Relaxed surfaces of Ni7B2 (C2/c)

Miller indices refer to the conventional cell with roughly a = 15.4 Å, b = 4.3 Å, c = 5.1 Å, beta = 95.3°. A slab's termination, or an adsorbate's site, needn't be the most stable one. Unless it was free, the lattice is the bulk crystal's, which may come from another functional.

A (100) slab (8 B and 28 Ni atoms), relaxed in RPBE:
36
Lattice="5.2086 0 0 0 8.8658 0 0 0 21.7077" pbc="T T F"
Ni 1.31 4.048 7.275
Ni 3.919 4.821 7.264
Ni 3.168 2.565 7.947
Ni 0.584 6.307 7.933
Ni 0.568 1.79 7.984
Ni 3.195 7.076 7.972
Ni 2.417 0.468 9.112
B 1.618 3.053 9.136
B 4.248 5.806 9.116
Ni 5.039 8.406 9.129
B 4.238 1.399 9.226
Ni 4.962 3.867 9.204
Ni 2.382 4.981 9.212
B 1.656 7.473 9.205
Ni 0.563 6.261 10.432
Ni 3.235 7.053 10.447
Ni 0.596 1.792 10.476
Ni 3.129 2.623 10.46
Ni 3.912 0.424 11.232
Ni 1.379 8.46 11.248
Ni 1.273 4.029 11.261
Ni 3.945 4.821 11.275
B 0.27 0.818 12.481
B 2.852 3.61 12.503
Ni 2.126 6.102 12.496
Ni 4.754 7.215 12.503
Ni 2.091 1.749 12.596
Ni 4.678 2.676 12.578
B 0.26 5.277 12.591
B 2.889 8.029 12.571
Ni 3.94 0.427 13.724
Ni 1.313 4.006 13.736
Ni 3.924 4.776 13.775
Ni 1.34 8.517 13.761
Ni 0.588 6.261 14.443
Ni 3.198 7.034 14.432

A (100) slab with C added as an adsorbate (8 B, 1 C and 28 Ni atoms), relaxed in RPBE with the first 22 atoms held:
37
Lattice="5.2086 0 0 0 8.8658 0 0 0 21.7077" pbc="T T F"
Ni 1.31 4.048 6.025
Ni 3.919 4.821 6.014
Ni 0.568 1.79 6.734
Ni 3.168 2.565 6.697
Ni 0.584 6.307 6.683
Ni 3.195 7.076 6.722
Ni 2.417 0.468 7.862
B 1.618 3.053 7.886
B 4.248 5.806 7.866
Ni 5.039 8.406 7.879
B 4.238 1.399 7.976
Ni 4.962 3.867 7.954
Ni 2.382 4.981 7.962
B 1.656 7.473 7.955
Ni 0.596 1.792 9.226
Ni 3.129 2.623 9.21
Ni 0.563 6.261 9.182
Ni 3.235 7.053 9.197
Ni 3.912 0.424 9.982
Ni 1.273 4.029 10.011
Ni 3.945 4.821 10.025
Ni 1.379 8.46 9.998
B 0.267 0.816 11.232
B 2.889 3.525 11.175
Ni 2.097 1.716 11.338
Ni 4.728 2.699 11.318
B 0.227 5.259 11.315
Ni 2.11 6.145 11.262
Ni 4.749 7.212 11.273
B 2.887 8.079 11.344
Ni 3.945 0.469 12.476
Ni 1.398 3.993 12.494
Ni 1.316 8.538 12.522
Ni 3.879 4.702 12.572
C 2.29 5.492 13.218
Ni 0.595 6.23 13.244
Ni 3.255 7.05 13.246

A (100) slab with O added as an adsorbate (8 B, 28 Ni and 1 O atoms), relaxed in RPBE with the first 22 atoms held:
37
Lattice="5.2086 0 0 0 8.8658 0 0 0 21.7077" pbc="T T F"
Ni 1.31 4.048 6.025
Ni 3.919 4.821 6.014
Ni 0.568 1.79 6.734
Ni 3.168 2.565 6.697
Ni 0.584 6.307 6.683
Ni 3.195 7.076 6.722
Ni 2.417 0.468 7.862
B 1.618 3.053 7.886
B 4.248 5.806 7.866
Ni 5.039 8.406 7.879
B 4.238 1.399 7.976
Ni 4.962 3.867 7.954
Ni 2.382 4.981 7.962
B 1.656 7.473 7.955
Ni 0.596 1.792 9.226
Ni 3.129 2.623 9.21
Ni 0.563 6.261 9.182
Ni 3.235 7.053 9.197
Ni 3.912 0.424 9.982
Ni 1.273 4.029 10.011
Ni 3.945 4.821 10.025
Ni 1.379 8.46 9.998
B 0.274 0.826 11.227
B 2.858 3.585 11.242
Ni 4.743 7.21 11.233
Ni 2.098 1.717 11.341
Ni 4.682 2.679 11.32
B 0.263 5.27 11.319
Ni 2.111 6.136 11.269
B 2.885 8.057 11.326
Ni 3.958 0.428 12.474
Ni 1.34 3.992 12.457
Ni 1.313 8.47 12.508
Ni 3.913 4.746 12.562
Ni 0.548 6.223 13.254
Ni 3.165 7.05 13.278
O 4.2 5.803 14.117

A (100) slab with O added as an adsorbate (8 B, 28 Ni and 1 O atoms), relaxed in RPBE with the first 22 atoms held:
37
Lattice="5.2086 0 0 0 8.8658 0 0 0 21.7077" pbc="T T F"
Ni 1.31 4.048 6.025
Ni 3.919 4.821 6.014
Ni 0.568 1.79 6.734
Ni 3.168 2.565 6.697
Ni 0.584 6.307 6.683
Ni 3.195 7.076 6.722
Ni 2.417 0.468 7.862
B 1.618 3.053 7.886
B 4.248 5.806 7.866
Ni 5.039 8.406 7.879
B 4.238 1.399 7.976
Ni 4.962 3.867 7.954
Ni 2.382 4.981 7.962
B 1.656 7.473 7.955
Ni 0.596 1.792 9.226
Ni 3.129 2.623 9.21
Ni 0.563 6.261 9.182
Ni 3.235 7.053 9.197
Ni 3.912 0.424 9.982
Ni 1.273 4.029 10.011
Ni 3.945 4.821 10.025
Ni 1.379 8.46 9.998
Ni 2.067 6.15 11.143
B 0.262 0.834 11.236
B 2.891 3.54 11.185
Ni 2.104 1.707 11.346
Ni 4.749 2.723 11.338
Ni 4.717 7.13 11.287
B 2.874 8.035 11.344
B 0.239 5.164 11.422
Ni 3.935 0.398 12.472
Ni 1.471 3.966 12.526
Ni 1.275 8.498 12.496
Ni 3.841 4.741 12.553
Ni 0.681 6.176 13.223
Ni 3.131 7.003 13.213
O 2.315 5.343 13.779
